Relaxed point defects in Zn2NCuSc3 (Imma)

Each is one defect in a periodic cell, named by the atoms that it adds and removes. Nearby atoms may have rearranged, and its site needn't be the most stable one. Unless it was free, the lattice is the bulk crystal's, which may come from another functional.

One interstitial He atom (Cu8HeN8Sc24Zn16), relaxed in r2SCAN with the lattice free:
57
Lattice="0 -8.4123 -0.0002 8.4344 0 0 0 0.0003 11.9245" pbc="T T T"
Zn 1.328 -6.333 0.553
Zn 7.106 -6.333 0.553
Sc 4.217 -6.332 0.889
Sc 2.649 -3.71 1.492
Sc 5.786 -3.71 1.492
Sc 2.649 -0.542 1.491
Sc 5.786 -0.542 1.491
Sc 0 -2.126 2.236
Cu 0 -7.673 2.435
Cu 0 -4.993 2.435
Zn 2.1 -6.333 2.977
Zn 6.335 -6.333 2.977
N 2.108 -2.126 2.956
N 6.326 -2.126 2.956
Cu 4.217 -7.679 3.492
Cu 4.217 -4.988 3.492
Sc 4.217 -2.127 3.692
Sc 1.566 -3.712 4.436
Sc 6.868 -3.712 4.436
Sc 1.566 -0.54 4.436
Sc 6.868 -0.54 4.436
Sc 0 -6.332 5.203
Zn 2.888 -6.333 5.371
Zn 5.546 -6.333 5.371
Zn 4.217 -4.221 5.93
Zn 4.217 -0.032 5.93
N 0 -4.232 5.953
N 0 -0.02 5.953
Zn 2.893 -2.127 6.517
Zn 5.541 -2.127 6.517
Sc 0 -2.126 6.697
Sc 1.568 -7.919 7.455
Sc 6.867 -7.919 7.455
Sc 1.568 -4.745 7.456
Sc 6.866 -4.745 7.456
Sc 4.217 -6.333 8.053
Cu 4.217 -3.472 8.399
Cu 4.217 -0.782 8.399
Zn 2.095 -2.126 8.913
Zn 6.34 -2.126 8.913
N 2.172 -6.332 8.982
N 6.262 -6.332 8.982
Cu 0 -3.472 9.452
Cu 0 -0.78 9.452
Sc 0 -6.332 9.667
Sc 2.548 -8.024 10.392
Sc 5.886 -8.024 10.392
He 4.217 -6.334 10.412
Sc 2.549 -4.642 10.393
Sc 5.885 -4.642 10.393
Sc 4.217 -2.126 11.151
Zn 1.323 -2.126 11.346
Zn 7.111 -2.126 11.346
N 4.217 -8.366 11.854
N 4.217 -4.298 11.855
Zn 0 -4.221 11.919
Zn 0 -0.031 11.919
